Relaxed structures from a DFT study of the reaction Si-H* + AlMe2(OiPr) → Si-AlMe(OiPr)* + CH4 (ligand exchange on a hydrogen-ended surface) on Si(100)-(2×1), with one H on each dimer atom

They can include metastable forms and reference structures, such as a clean host or a free molecule. Learned potentials proposed many of the starting structures, and made any amorphous part.

A slab (AlC5H37OSi56), relaxed in r2SCAN+rVV10 with the first 32 atoms held:
100
Lattice="10.8715 0 0 0 10.8715 0 0 0 27.5" pbc="T T F"
H 0.806 0.806 6.005
H 6.239 0.804 6
H 1.912 1.912 6.005
H 7.35 1.914 6
H 3.524 3.524 6.005
H 8.957 3.522 6
H 4.63 4.63 6.005
H 10.068 4.632 6
H 0.804 6.239 6
H 6.242 6.242 6.005
H 7.348 7.348 6.005
H 1.914 7.35 6
H 3.522 8.957 6
H 8.959 8.959 6.005
H 4.632 10.068 6
H 10.066 10.066 6.005
Si 0 0 6.928
Si 5.436 0 6.928
Si 2.718 2.718 6.928
Si 8.154 2.718 6.928
Si 0 5.436 6.928
Si 5.436 5.436 6.928
Si 2.718 8.154 6.928
Si 8.154 8.154 6.928
Si 4.077 1.359 8.287
Si 9.513 1.359 8.287
Si 1.359 4.077 8.287
Si 6.795 4.077 8.287
Si 4.077 6.795 8.287
Si 9.513 6.795 8.287
Si 1.359 9.513 8.287
Si 6.795 9.513 8.287
Si 8.129 0.023 9.644
Si 5.46 2.693 9.644
Si 10.848 2.741 9.642
Si 8.177 5.413 9.643
Si 2.696 5.458 9.643
Si 0.022 8.131 9.644
Si 5.413 8.178 9.643
Si 2.742 10.849 9.643
Si 1.361 1.361 10.915
Si 4.078 4.074 10.917
Si 6.795 6.795 10.917
Si 9.51 9.513 10.919
Si 6.794 1.357 11.087
Si 9.51 4.075 11.083
Si 1.359 6.794 11.082
Si 4.081 9.516 11.083
Si 0.001 0.002 12.229
Si 2.72 2.715 12.234
Si 5.438 5.433 12.23
Si 8.152 8.152 12.237
Si 5.433 0.004 12.495
Si 8.148 2.72 12.487
Si 10.87 5.432 12.48
Si 2.722 8.155 12.476
Si 9.596 1.294 13.724
Si 3.998 1.439 13.739
Si 1.433 3.999 13.719
Si 6.716 4.155 13.731
Si 4.153 6.718 13.714
Si 9.435 6.861 13.722
Si 6.859 9.427 13.735
Si 1.291 9.593 13.712
Si 2.207 0.503 14.95
Si 0.514 2.212 14.949
Si 4.918 3.241 14.948
Si 3.215 4.939 14.935
Si 5.94 7.629 14.949
Si 10.391 8.64 14.93
Si 8.692 10.337 14.894
Si 7.651 5.937 14.953
H 2.565 0.114 16.343
H 5.383 0.218 16.259
H 0.144 2.596 16.34
H 5.283 2.895 16.35
H 2.837 5.322 16.327
H 8.032 5.564 16.345
H 5.544 7.983 16.341
H 10.765 8.284 16.328
H 8.371 10.68 16.327
H 8.04 2.734 16.492
C 5.542 0.12 17.339
C 8.061 2.465 17.554
H 7.811 8.372 17.582
H 5.33 9.952 17.603
H 4.774 0.737 17.817
Al 7.337 0.683 17.878
H 9.094 2.551 17.897
H 7.477 3.23 18.076
H 9.366 8.28 18.427
C 8.283 8.235 18.56
H 8.017 7.24 18.925
O 8.167 10.595 19.022
C 7.832 9.318 19.529
H 6.739 9.243 19.649
H 9.565 9.208 20.797
C 8.479 9.151 20.893
H 8.217 8.188 21.337
H 8.153 9.945 21.566

A slab (AlC5H37OSi56), relaxed in r2SCAN+rVV10 with the first 32 atoms held:
100
Lattice="10.8715 0 0 0 10.8715 0 0 0 27.5" pbc="T T F"
H 0.806 0.806 6.005
H 6.239 0.804 6
H 1.912 1.912 6.005
H 7.35 1.914 6
H 3.524 3.524 6.005
H 8.957 3.522 6
H 4.63 4.63 6.005
H 10.068 4.632 6
H 0.804 6.239 6
H 6.242 6.242 6.005
H 7.348 7.348 6.005
H 1.914 7.35 6
H 3.522 8.957 6
H 8.959 8.959 6.005
H 4.632 10.068 6
H 10.066 10.066 6.005
Si 0 0 6.928
Si 5.436 0 6.928
Si 2.718 2.718 6.928
Si 8.154 2.718 6.928
Si 0 5.436 6.928
Si 5.436 5.436 6.928
Si 2.718 8.154 6.928
Si 8.154 8.154 6.928
Si 4.077 1.359 8.287
Si 9.513 1.359 8.287
Si 1.359 4.077 8.287
Si 6.795 4.077 8.287
Si 4.077 6.795 8.287
Si 9.513 6.795 8.287
Si 1.359 9.513 8.287
Si 6.795 9.513 8.287
Si 8.128 0.023 9.643
Si 5.458 2.694 9.644
Si 10.849 2.741 9.642
Si 8.177 5.414 9.642
Si 2.695 5.458 9.644
Si 0.023 8.13 9.644
Si 5.413 8.178 9.643
Si 2.743 10.848 9.642
Si 1.364 1.362 10.914
Si 4.076 4.075 10.92
Si 6.794 6.795 10.917
Si 9.509 9.511 10.917
Si 6.79 1.355 11.086
Si 9.512 4.077 11.08
Si 1.361 6.795 11.084
Si 4.08 9.515 11.085
Si 0.002 0.002 12.22
Si 2.721 2.714 12.24
Si 5.435 5.438 12.232
Si 8.152 8.151 12.238
Si 5.43 0.002 12.497
Si 8.147 2.721 12.477
Si 0.002 5.433 12.481
Si 2.724 8.154 12.483
Si 9.595 1.295 13.707
Si 3.996 1.436 13.747
Si 1.434 4 13.724
Si 6.716 4.154 13.721
Si 4.158 6.72 13.728
Si 9.437 6.861 13.725
Si 6.857 9.424 13.736
Si 1.287 9.595 13.71
Si 0.5 2.215 14.944
Si 4.928 3.237 14.949
Si 3.221 4.934 14.943
Si 7.653 5.93 14.95
Si 10.388 8.646 14.931
Si 8.687 10.345 14.882
Si 2.194 0.508 14.952
Si 5.949 7.629 14.966
H 5.275 0.031 16.251
H 2.535 0.116 16.348
H 0.109 2.596 16.333
H 5.32 2.892 16.346
H 2.841 5.313 16.336
H 8.033 5.536 16.338
H 10.769 8.295 16.328
H 8.355 10.748 16.294
H 5.577 7.99 16.362
H 8.014 2.51 17.208
C 5.341 0.033 17.346
H 4.711 0.859 17.687
H 4.891 9.972 17.692
H 9.025 7.447 17.919
Al 7.185 0.201 17.956
C 8.109 1.918 18.124
H 9.177 1.808 18.331
H 9.851 9.769 18.299
O 7.819 9.644 18.645
H 7.684 2.525 18.931
C 9.292 7.796 18.918
C 9.141 9.304 19.008
H 10.317 7.485 19.132
H 8.622 7.314 19.634
H 9.339 0.035 20.446
C 9.455 9.822 20.403
H 10.478 9.574 20.694
H 8.77 9.375 21.127

A slab (AlC5H37OSi56), relaxed in r2SCAN+rVV10 with the first 32 atoms held:
100
Lattice="10.8715 0 0 0 10.8715 0 0 0 27.5" pbc="T T F"
H 0.806 0.806 6.005
H 6.239 0.804 6
H 1.912 1.912 6.005
H 7.35 1.914 6
H 3.524 3.524 6.005
H 8.957 3.522 6
H 4.63 4.63 6.005
H 10.068 4.632 6
H 0.804 6.239 6
H 6.242 6.242 6.005
H 7.348 7.348 6.005
H 1.914 7.35 6
H 3.522 8.957 6
H 8.959 8.959 6.005
H 4.632 10.068 6
H 10.066 10.066 6.005
Si 0 0 6.928
Si 5.436 0 6.928
Si 2.718 2.718 6.928
Si 8.154 2.718 6.928
Si 0 5.436 6.928
Si 5.436 5.436 6.928
Si 2.718 8.154 6.928
Si 8.154 8.154 6.928
Si 4.077 1.359 8.287
Si 9.513 1.359 8.287
Si 1.359 4.077 8.287
Si 6.795 4.077 8.287
Si 4.077 6.795 8.287
Si 9.513 6.795 8.287
Si 1.359 9.513 8.287
Si 6.795 9.513 8.287
Si 8.129 0.023 9.643
Si 5.459 2.694 9.643
Si 10.849 2.742 9.642
Si 8.177 5.412 9.643
Si 2.694 5.459 9.643
Si 0.023 8.132 9.644
Si 5.414 8.177 9.643
Si 2.741 10.848 9.644
Si 1.36 1.362 10.916
Si 4.077 4.076 10.915
Si 6.795 6.794 10.917
Si 9.509 9.512 10.918
Si 6.793 1.356 11.086
Si 9.512 4.075 11.084
Si 1.36 6.796 11.083
Si 4.08 9.514 11.084
Si 10.867 0.006 12.229
Si 2.724 2.715 12.233
Si 5.433 5.438 12.229
Si 8.156 8.148 12.236
Si 5.435 0 12.493
Si 8.149 2.717 12.484
Si 0.002 5.435 12.481
Si 2.723 8.155 12.482
Si 9.59 1.292 13.729
Si 4 1.437 13.738
Si 1.44 4.002 13.716
Si 6.713 4.154 13.718
Si 4.155 6.718 13.728
Si 9.437 6.862 13.729
Si 6.865 9.424 13.73
Si 1.286 9.598 13.709
Si 2.198 0.514 14.943
Si 0.507 2.224 14.943
Si 3.224 4.929 14.944
Si 7.65 5.928 14.948
Si 10.389 8.649 14.933
Si 8.679 10.342 14.916
Si 4.931 3.229 14.95
Si 5.946 7.634 14.957
H 2.547 0.129 16.338
H 0.136 2.626 16.328
H 5.323 2.866 16.342
H 2.84 5.309 16.336
H 8.026 5.526 16.334
H 10.796 8.291 16.32
H 8.27 10.719 16.321
H 5.566 8.014 16.35
H 5.319 10.723 16.917
H 8.06 7.786 17.484
H 0.174 0.001 17.732
C 4.955 10.865 17.939
H 3.981 10.378 18.026
H 4.826 1.065 18.11
H 10.078 1.395 18.229
H 9.612 7.714 18.309
C 8.623 8.175 18.339
C 10.285 0.344 18.441
Al 8.671 10.13 18.383
O 7.199 0.032 18.78
H 6.018 9.204 18.759
C 5.935 10.288 18.944
H 8.112 7.796 19.231
H 10.746 0.302 19.434
C 5.46 10.494 20.373
H 4.486 10.028 20.535
H 5.377 0.691 20.584
H 6.172 10.062 21.078

A slab (AlC5H37OSi56), relaxed in r2SCAN+rVV10 with the first 32 atoms held:
100
Lattice="10.8715 0 0 0 10.8715 0 0 0 27.5" pbc="T T F"
H 0.806 0.806 6.006
H 6.239 0.804 6
H 1.912 1.912 6.006
H 7.35 1.914 6
H 3.524 3.524 6.006
H 8.957 3.522 6
H 4.63 4.63 6.006
H 10.068 4.632 6
H 0.804 6.239 6
H 6.242 6.242 6.006
H 7.348 7.348 6.006
H 1.914 7.35 6
H 3.522 8.957 6
H 8.959 8.959 6.006
H 4.632 10.068 6
H 10.066 10.066 6.006
Si 0 0 6.928
Si 5.436 0 6.928
Si 2.718 2.718 6.928
Si 8.154 2.718 6.928
Si 0 5.436 6.928
Si 5.436 5.436 6.928
Si 2.718 8.154 6.928
Si 8.154 8.154 6.928
Si 4.077 1.359 8.287
Si 9.513 1.359 8.287
Si 1.359 4.077 8.287
Si 6.795 4.077 8.287
Si 4.077 6.795 8.287
Si 9.513 6.795 8.287
Si 1.359 9.513 8.287
Si 6.795 9.513 8.287
Si 8.13 0.025 9.644
Si 5.46 2.695 9.644
Si 10.847 2.74 9.643
Si 8.177 5.412 9.643
Si 2.696 5.458 9.644
Si 0.023 8.132 9.644
Si 5.413 8.178 9.643
Si 2.741 10.849 9.643
Si 1.359 1.36 10.917
Si 4.079 4.076 10.918
Si 6.793 6.793 10.915
Si 9.513 9.516 10.918
Si 6.797 1.361 11.088
Si 9.509 4.073 11.084
Si 1.36 6.794 11.083
Si 4.079 9.515 11.083
Si 0.002 0.001 12.237
Si 2.719 2.716 12.231
Si 5.439 5.434 12.235
Si 8.152 8.154 12.228
Si 5.435 0.006 12.487
Si 8.15 2.721 12.496
Si 10.87 5.431 12.478
Si 2.722 8.155 12.479
Si 9.599 1.293 13.736
Si 3.999 1.438 13.73
Si 1.434 3.999 13.718
Si 6.715 4.157 13.74
Si 4.155 6.721 13.72
Si 9.433 6.863 13.711
Si 6.861 9.43 13.724
Si 1.293 9.589 13.722
Si 4.912 3.236 14.947
Si 3.215 4.939 14.936
Si 7.65 5.95 14.949
Si 5.941 7.643 14.949
Si 10.386 8.634 14.93
Si 8.688 10.334 14.897
Si 2.218 0.501 14.952
Si 0.525 2.21 14.952
H 8.002 2.755 16.213
H 2.595 0.12 16.344
H 0.168 2.596 16.347
H 5.257 2.869 16.348
H 2.834 5.317 16.329
H 8.041 5.597 16.343
H 5.559 8.017 16.34
H 10.744 8.257 16.326
H 8.341 10.657 16.329
H 5.463 0.085 16.515
C 8.034 2.657 17.304
C 5.703 0.133 17.583
H 10.679 0.165 17.552
H 9.047 2.915 17.62
H 7.364 3.429 17.698
Al 7.481 0.874 17.892
H 4.924 0.748 18.045
H 5.609 9.995 17.988
H 10.656 9.548 18.511
C 10.791 10.631 18.562
H 0.936 10.842 18.899
O 8.454 0.066 19.037
C 9.757 0.364 19.5
H 9.904 1.457 19.519
H 9.764 9.622 20.92
C 9.906 10.705 20.915
H 0.024 0.059 21.316
H 9.155 0.279 21.568

A slab (AlC4H33OSi56), relaxed in r2SCAN+rVV10 with the first 32 atoms held:
95
Lattice="10.8715 0 0 0 10.8715 0 0 0 27.5" pbc="T T F"
H 0.806 0.806 6.005
H 6.239 0.804 6
H 1.912 1.912 6.005
H 7.35 1.914 6
H 3.524 3.524 6.005
H 8.957 3.522 6
H 4.63 4.63 6.005
H 10.068 4.632 6
H 0.804 6.239 6
H 6.242 6.242 6.005
H 7.348 7.348 6.005
H 1.914 7.35 6
H 3.522 8.957 6
H 8.959 8.959 6.005
H 4.632 10.068 6
H 10.066 10.066 6.005
Si 0 0 6.928
Si 5.436 0 6.928
Si 2.718 2.718 6.928
Si 8.154 2.718 6.928
Si 0 5.436 6.928
Si 5.436 5.436 6.928
Si 2.718 8.154 6.928
Si 8.154 8.154 6.928
Si 4.077 1.359 8.287
Si 9.513 1.359 8.287
Si 1.359 4.077 8.287
Si 6.795 4.077 8.287
Si 4.077 6.795 8.287
Si 9.513 6.795 8.287
Si 1.359 9.513 8.287
Si 6.795 9.513 8.287
Si 8.13 0.024 9.644
Si 5.458 2.695 9.643
Si 10.848 2.742 9.643
Si 8.178 5.412 9.643
Si 2.694 5.459 9.645
Si 0.022 8.13 9.642
Si 5.413 8.176 9.644
Si 2.745 10.847 9.642
Si 1.363 1.36 10.911
Si 4.077 4.077 10.918
Si 6.795 6.792 10.917
Si 9.513 9.512 10.916
Si 6.794 1.361 11.085
Si 9.512 4.077 11.086
Si 1.356 6.795 11.084
Si 4.079 9.512 11.086
Si 0.004 0.002 12.222
Si 2.715 2.72 12.232
Si 5.438 5.433 12.235
Si 8.152 8.155 12.231
Si 5.439 0 12.488
Si 8.154 2.717 12.487
Si 10.867 5.439 12.489
Si 2.714 8.155 12.483
Si 9.586 1.266 13.711
Si 3.997 1.435 13.723
Si 1.432 4.001 13.727
Si 6.719 4.153 13.734
Si 4.151 6.718 13.72
Si 9.429 6.876 13.73
Si 6.885 9.442 13.726
Si 1.276 9.591 13.721
Si 2.206 0.507 14.94
Si 0.496 2.206 14.934
Si 4.921 3.226 14.942
Si 3.223 4.931 14.943
Si 5.936 7.657 14.935
Si 10.349 8.676 14.94
Si 7.638 5.95 14.953
Si 8.648 10.388 14.989
H 2.584 0.131 16.336
H 0.112 2.573 16.333
H 5.283 2.845 16.34
H 2.855 5.308 16.34
H 5.542 8.042 16.321
H 10.755 8.279 16.322
H 8.016 5.578 16.35
H 7.969 2.84 16.9
Al 8.127 0.299 17.248
H 8.015 8.218 17.413
C 7.983 2.165 17.76
H 7.074 2.338 18.343
H 8.829 2.454 18.391
C 7.988 8.584 18.455
O 7.944 10.002 18.456
H 5.842 8.427 18.618
H 10.136 8.501 18.659
H 6.714 6.966 19.111
C 6.734 8.057 19.126
H 9.302 7.03 19.176
C 9.248 8.12 19.163
H 6.702 8.394 20.164
H 9.25 8.483 20.192

A slab (AlC4H33OSi56), relaxed in r2SCAN+rVV10 with the first 32 atoms held:
95
Lattice="10.8715 0 0 0 10.8715 0 0 0 27.5" pbc="T T F"
H 0.806 0.806 6.005
H 6.239 0.804 6
H 1.912 1.912 6.005
H 7.35 1.914 6
H 3.524 3.524 6.005
H 8.957 3.522 6
H 4.63 4.63 6.005
H 10.068 4.632 6
H 0.804 6.239 6
H 6.242 6.242 6.005
H 7.348 7.348 6.005
H 1.914 7.35 6
H 3.522 8.957 6
H 8.959 8.959 6.005
H 4.632 10.068 6
H 10.066 10.066 6.005
Si 0 0 6.928
Si 5.436 0 6.928
Si 2.718 2.718 6.928
Si 8.154 2.718 6.928
Si 0 5.436 6.928
Si 5.436 5.436 6.928
Si 2.718 8.154 6.928
Si 8.154 8.154 6.928
Si 4.077 1.359 8.287
Si 9.513 1.359 8.287
Si 1.359 4.077 8.287
Si 6.795 4.077 8.287
Si 4.077 6.795 8.287
Si 9.513 6.795 8.287
Si 1.359 9.513 8.287
Si 6.795 9.513 8.287
Si 8.13 0.024 9.643
Si 5.46 2.695 9.642
Si 10.848 2.742 9.644
Si 8.178 5.411 9.643
Si 2.695 5.46 9.644
Si 0.022 8.132 9.643
Si 5.412 8.175 9.645
Si 2.743 10.847 9.642
Si 1.361 1.358 10.913
Si 4.079 4.077 10.916
Si 6.794 6.791 10.917
Si 9.513 9.515 10.916
Si 6.795 1.361 11.084
Si 9.513 4.079 11.088
Si 1.357 6.796 11.084
Si 4.074 9.51 11.087
Si -0.001 0.005 12.229
Si 2.716 2.72 12.227
Si 5.437 5.432 12.236
Si 8.151 8.155 12.226
Si 8.157 2.717 12.488
Si 0 5.442 12.489
Si 2.709 8.154 12.49
Si 5.438 10.87 12.482
Si 9.589 1.277 13.722
Si 3.997 1.432 13.715
Si 1.435 3.998 13.723
Si 6.721 4.15 13.733
Si 4.15 6.716 13.724
Si 9.431 6.884 13.726
Si 6.883 9.442 13.718
Si 1.27 9.595 13.73
Si 2.206 0.514 14.939
Si 0.502 2.215 14.943
Si 4.926 3.216 14.937
Si 3.225 4.924 14.945
Si 7.643 5.952 14.94
Si 5.939 7.654 14.932
Si 10.338 8.685 14.952
Si 8.631 10.402 14.986
H 2.591 0.135 16.333
H 0.14 2.594 16.337
H 5.296 2.811 16.328
H 2.85 5.297 16.342
H 8.028 5.593 16.338
H 5.557 8.024 16.329
H 10.733 8.286 16.338
Al 7.863 0.308 17.167
O 8.556 1.784 17.634
H 5.557 10.365 17.843
H 7.092 3.989 17.935
H 9.648 4.161 18.047
C 6.553 10.282 18.292
H 6.758 9.213 18.389
C 8.437 2.563 18.819
H 6.275 2.651 18.758
C 7.127 3.332 18.807
H 10.564 2.915 18.907
C 9.636 3.488 18.908
H 6.497 10.714 19.295
H 8.443 1.891 19.691
H 7.026 3.943 19.707
H 9.598 4.089 19.819

A slab (AlC4H33OSi56), relaxed in r2SCAN+rVV10 with the first 32 atoms held:
95
Lattice="10.8715 0 0 0 10.8715 0 0 0 27.5" pbc="T T F"
H 0.806 0.806 6.005
H 6.239 0.804 6
H 1.912 1.912 6.005
H 7.35 1.914 6
H 3.524 3.524 6.005
H 8.957 3.522 6
H 4.63 4.63 6.005
H 10.068 4.632 6
H 0.804 6.239 6
H 6.242 6.242 6.005
H 7.348 7.348 6.005
H 1.914 7.35 6
H 3.522 8.957 6
H 8.959 8.959 6.005
H 4.632 10.068 6
H 10.066 10.066 6.005
Si 0 0 6.928
Si 5.436 0 6.928
Si 2.718 2.718 6.928
Si 8.154 2.718 6.928
Si 0 5.436 6.928
Si 5.436 5.436 6.928
Si 2.718 8.154 6.928
Si 8.154 8.154 6.928
Si 4.077 1.359 8.287
Si 9.513 1.359 8.287
Si 1.359 4.077 8.287
Si 6.795 4.077 8.287
Si 4.077 6.795 8.287
Si 9.513 6.795 8.287
Si 1.359 9.513 8.287
Si 6.795 9.513 8.287
Si 8.129 0.023 9.644
Si 5.458 2.694 9.644
Si 10.847 2.742 9.642
Si 8.176 5.414 9.645
Si 2.694 5.459 9.643
Si 0.021 8.13 9.643
Si 5.414 8.176 9.644
Si 2.747 10.847 9.642
Si 1.364 1.36 10.907
Si 4.076 4.077 10.917
Si 6.795 6.797 10.923
Si 9.51 9.511 10.917
Si 6.793 1.359 11.085
Si 9.51 4.076 11.085
Si 1.356 6.795 11.083
Si 4.083 9.513 11.087
Si 0.007 0 12.216
Si 2.713 2.72 12.229
Si 5.436 5.433 12.233
Si 8.149 8.162 12.243
Si 5.441 0 12.495
Si 8.153 2.714 12.486
Si 10.865 5.439 12.485
Si 2.717 8.154 12.48
Si 9.586 1.259 13.704
Si 3.994 1.437 13.721
Si 1.429 4.002 13.723
Si 6.715 4.15 13.73
Si 4.151 6.719 13.72
Si 9.429 6.874 13.729
Si 1.279 9.59 13.714
Si 6.882 9.446 13.75
Si 2.205 0.506 14.936
Si 0.496 2.202 14.924
Si 4.913 3.228 14.94
Si 3.216 4.934 14.94
Si 7.639 5.943 14.948
Si 5.934 7.648 14.946
Si 10.36 8.671 14.935
Si 8.66 10.385 15.004
H 2.577 0.13 16.333
H 0.111 2.561 16.326
H 5.266 2.847 16.339
H 2.841 5.311 16.335
H 8.017 5.56 16.34
H 5.541 8.015 16.34
H 10.775 8.272 16.314
H 7.892 2.91 16.626
Al 8.409 0.467 17.251
H 8.16 8.163 17.313
C 8.005 2.342 17.552
H 7.091 2.471 18.138
H 8.82 2.794 18.125
C 8.189 8.093 18.404
H 10.153 8.926 18.565
O 8.761 10.428 18.626
H 8.486 7.075 18.666
H 7.18 8.271 18.785
C 9.154 9.113 18.982
C 9.231 9.028 20.495
H 9.57 8.04 20.81
H 8.247 9.214 20.931
H 9.925 9.775 20.882

A slab (AlC4H33OSi56), relaxed in r2SCAN+rVV10 with the first 32 atoms held:
95
Lattice="10.8715 0 0 0 10.8715 0 0 0 27.5" pbc="T T F"
H 0.806 0.806 6.006
H 6.239 0.804 6
H 1.912 1.912 6.006
H 7.35 1.914 6
H 3.524 3.524 6.006
H 8.957 3.522 6
H 4.63 4.63 6.006
H 10.068 4.632 6
H 0.804 6.239 6
H 6.242 6.242 6.006
H 7.348 7.348 6.006
H 1.914 7.35 6
H 3.522 8.957 6
H 8.959 8.959 6.006
H 4.632 10.068 6
H 10.066 10.066 6.006
Si 0 0 6.928
Si 5.436 0 6.928
Si 2.718 2.718 6.928
Si 8.154 2.718 6.928
Si 0 5.436 6.928
Si 5.436 5.436 6.928
Si 2.718 8.154 6.928
Si 8.154 8.154 6.928
Si 4.077 1.359 8.287
Si 9.513 1.359 8.287
Si 1.359 4.077 8.287
Si 6.795 4.077 8.287
Si 4.077 6.795 8.287
Si 9.513 6.795 8.287
Si 1.359 9.513 8.287
Si 6.795 9.513 8.287
Si 8.13 0.024 9.644
Si 5.458 2.695 9.643
Si 10.848 2.742 9.643
Si 8.177 5.412 9.644
Si 2.694 5.46 9.645
Si 0.022 8.131 9.643
Si 5.413 8.176 9.644
Si 2.745 10.848 9.643
Si 1.362 1.36 10.912
Si 4.077 4.077 10.918
Si 6.795 6.793 10.918
Si 9.512 9.512 10.916
Si 6.793 1.361 11.085
Si 9.511 4.077 11.086
Si 1.356 6.795 11.084
Si 4.08 9.513 11.086
Si 0.003 0.003 12.222
Si 2.715 2.72 12.232
Si 5.437 5.434 12.234
Si 8.151 8.155 12.232
Si 5.439 0.001 12.489
Si 8.153 2.717 12.488
Si 10.867 5.439 12.487
Si 2.715 8.155 12.483
Si 9.585 1.266 13.714
Si 3.997 1.436 13.724
Si 1.431 4.002 13.726
Si 6.718 4.153 13.733
Si 4.15 6.719 13.72
Si 9.429 6.876 13.727
Si 6.885 9.443 13.728
Si 1.277 9.593 13.718
Si 2.204 0.508 14.939
Si 0.497 2.207 14.933
Si 4.92 3.227 14.943
Si 3.22 4.933 14.943
Si 5.937 7.655 14.935
Si 10.352 8.675 14.936
Si 7.639 5.95 14.951
Si 8.649 10.387 14.993
H 2.58 0.131 16.336
H 0.115 2.575 16.332
H 5.285 2.846 16.34
H 2.845 5.312 16.338
H 8.017 5.578 16.349
H 5.545 8.038 16.324
H 10.763 8.275 16.315
H 7.985 2.822 16.903
Al 8.12 0.285 17.258
H 8.053 8.216 17.389
C 7.982 2.153 17.766
H 7.072 2.344 18.34
H 8.828 2.433 18.402
C 8.025 8.565 18.437
O 7.926 9.981 18.459
H 5.889 8.32 18.631
H 10.177 8.589 18.63
H 6.827 6.882 19.068
H 9.426 7.055 19.093
C 6.803 7.973 19.114
C 9.312 8.141 19.122
H 6.776 8.28 20.162
H 9.302 8.465 20.164
